Relaxed structures from a DFT study of interstitial O in amorphous InGaZnO4 of low density (5.53 g/cm³)

They can include metastable forms and reference structures, such as a clean host or a free molecule. Learned potentials proposed many of the starting structures, and made any amorphous part.

A periodic cell (Ga24In24O97Zn24, charge -2), relaxed in HSE06:
169
Lattice="13.1285 0 0 0 13.1285 0 0 0 13.1285" pbc="T T T"
O 2.836 2.34 0.062
Zn 6.187 3.56 0.088
O 7.683 0.131 0.154
Zn 1.57 0.726 0.255
O 1.209 7.606 0.294
Zn 0.151 10.738 0.273
O 11.402 11.654 0.283
O 11.191 8.242 0.422
In 10.145 6.367 0.593
In 5.626 9.949 0.642
O 6.178 7.969 0.739
Zn 10.27 9.96 0.659
Ga 5.981 0.325 0.759
O 0.494 4.047 0.755
O 2.969 5.402 0.779
O 4.968 11.94 0.885
O 12.976 1.079 1.022
O 3.596 9.503 1.006
O 5.903 5.208 1.096
Zn 9.341 2.807 1.24
O 7.577 10.574 1.174
O 10.607 4.384 1.293
Zn 0.299 6.05 1.281
In 3.037 11.482 1.547
Ga 2.082 8.599 1.609
Zn 3.947 1.891 1.816
O 1.032 10.146 1.91
O 2.633 0.407 1.981
Zn 0.109 2.584 2.062
Ga 4.291 5.191 2.053
O 9.184 6.994 2.314
O 5.752 1.131 2.389
In 6.846 6.906 2.388
Zn 11.042 8.249 2.526
O 10.118 9.943 2.518
O 12.531 6.86 2.727
O 3.954 3.55 2.839
O 9.629 2.533 3.084
In 8.16 10.376 3.115
O 2.256 7.68 3.157
O 4.811 6.485 3.264
Zn 10.876 4.05 3.37
O 12.758 3.602 3.506
O 7.158 8.609 3.6
O 3.001 11.168 3.643
Zn 1.928 0.148 3.761
O 5.97 11.422 3.838
Ga 6.021 0.144 3.909
O 7.545 5.63 3.898
Zn 1.105 10.407 3.905
O 1.848 1.998 4.287
Ga 3.658 7.525 4.271
O 7.763 0.324 4.439
In 9.317 6.659 4.41
Ga 12.84 7.359 4.449
Ga 8.846 1.803 4.523
O 11.026 7.925 4.54
Ga 4.446 10.784 4.671
O 0.704 12.166 4.673
In 3.741 2.929 4.819
O 4.646 0.936 4.908
Ga 0.613 3.175 4.965
O 10.411 5.014 4.971
O 0.54 8.901 4.952
O 4.606 8.953 5.026
O 8.961 10.736 4.974
Ga 6.981 4.603 5.207
Zn 10.199 9.396 5.428
O 7.857 2.985 5.529
O 5.236 4.293 5.618
In 6.688 8.752 5.588
O 9.978 0.947 5.723
Zn 8.928 12.433 5.746
O 0.023 6.113 5.818
O 2.042 4.019 5.861
O 3.143 6.755 5.95
O 8.639 7.946 5.96
O 12.522 3.139 6.328
O 4.349 11.59 6.34
Ga 1.702 5.718 6.459
Ga 1.035 12.352 6.474
Ga 4.164 0.395 6.637
Zn 0.236 9.438 6.728
In 11.456 5.003 6.768
O 7.722 5.183 6.848
O 6.909 10.45 6.806
O 2.312 0.478 6.895
O 11.383 9.849 6.874
In 11.423 1.549 7.014
O 4.008 2.416 7.041
O 1.518 10.758 7.206
O 12.539 12.908 7.15
Ga 8.251 3.46 7.326
O 6.23 7.661 7.35
Ga 5.185 3.789 7.405
Zn 2.159 2.33 7.521
O 10.026 3.373 7.661
In 4.328 7.091 7.677
O 10.562 6.696 7.834
In 8.252 6.958 7.798
Ga 5.606 11.397 7.76
Zn 11.288 11.626 7.762
O 9.285 11.961 7.792
O 5.413 0.119 8.007
Ga 8.266 10.395 8.045
O 6.67 3.008 8.159
O 1.563 5.768 8.319
O 4.537 5.153 8.451
Zn 2.864 10.263 8.489
O 0.139 8.594 8.574
In 11.12 8.646 8.58
O 2.979 8.24 8.692
O 8.965 8.876 8.781
O 1.057 2.648 8.926
O 11.956 4.818 8.948
O 11.438 1.311 9.075
O 4.684 10.515 9.09
Ga 1.415 7.417 9.168
Zn 5.875 1.621 9.275
O 7.155 11.143 9.321
O 11.568 10.629 9.436
Zn 8.426 12.728 9.435
In 10.729 3.097 9.732
Ga 10.661 5.984 9.703
O 8.735 6.074 9.661
In 0.719 4.466 9.849
Zn 0.289 10.088 9.985
O 1.897 11.038 10.037
Zn 5.957 9.518 10.142
In 0.127 1.256 10.178
O 4.423 2.612 10.263
O 8.756 2.75 10.257
O 7.012 0.553 10.405
In 4.314 4.697 10.483
O 10.983 7.633 10.54
Zn 5.722 12.167 10.607
O 6.795 7.974 10.745
O 0.828 6.963 10.844
In 8.845 8.041 11.002
O 12.631 3.091 11.075
In 8.295 4.598 11.238
O 10.429 4.698 11.163
O 9.359 12.555 11.163
O 1.884 0.879 11.255
O 2.27 4.536 11.278
O 4.152 6.613 11.345
In 11.068 11.284 11.288
Ga 2.431 12.207 11.26
O 4.135 12.908 11.303
O 12.354 13.002 11.434
O 6.209 4.734 11.471
Ga 3.829 1.599 11.675
In 8.508 1.392 11.824
O 12.78 9.655 11.806
O 6.182 10.639 11.809
O 9.447 9.89 11.935
Zn 2.431 6.74 12.142
Ga 12.56 7.787 12.158
In 6.036 6.704 12.286
O 8.5 6.458 12.431
In 8.036 11.382 12.431
In 11.765 3.929 12.722
O 12.139 6.038 12.81
O 10.446 1.771 12.943
O 5.297 1.822 12.962
O 8.073 3.188 12.973
O 1.774 11.858 12.966
Ga 11.654 0.387 13.09
Ga 2.142 4.012 13.061
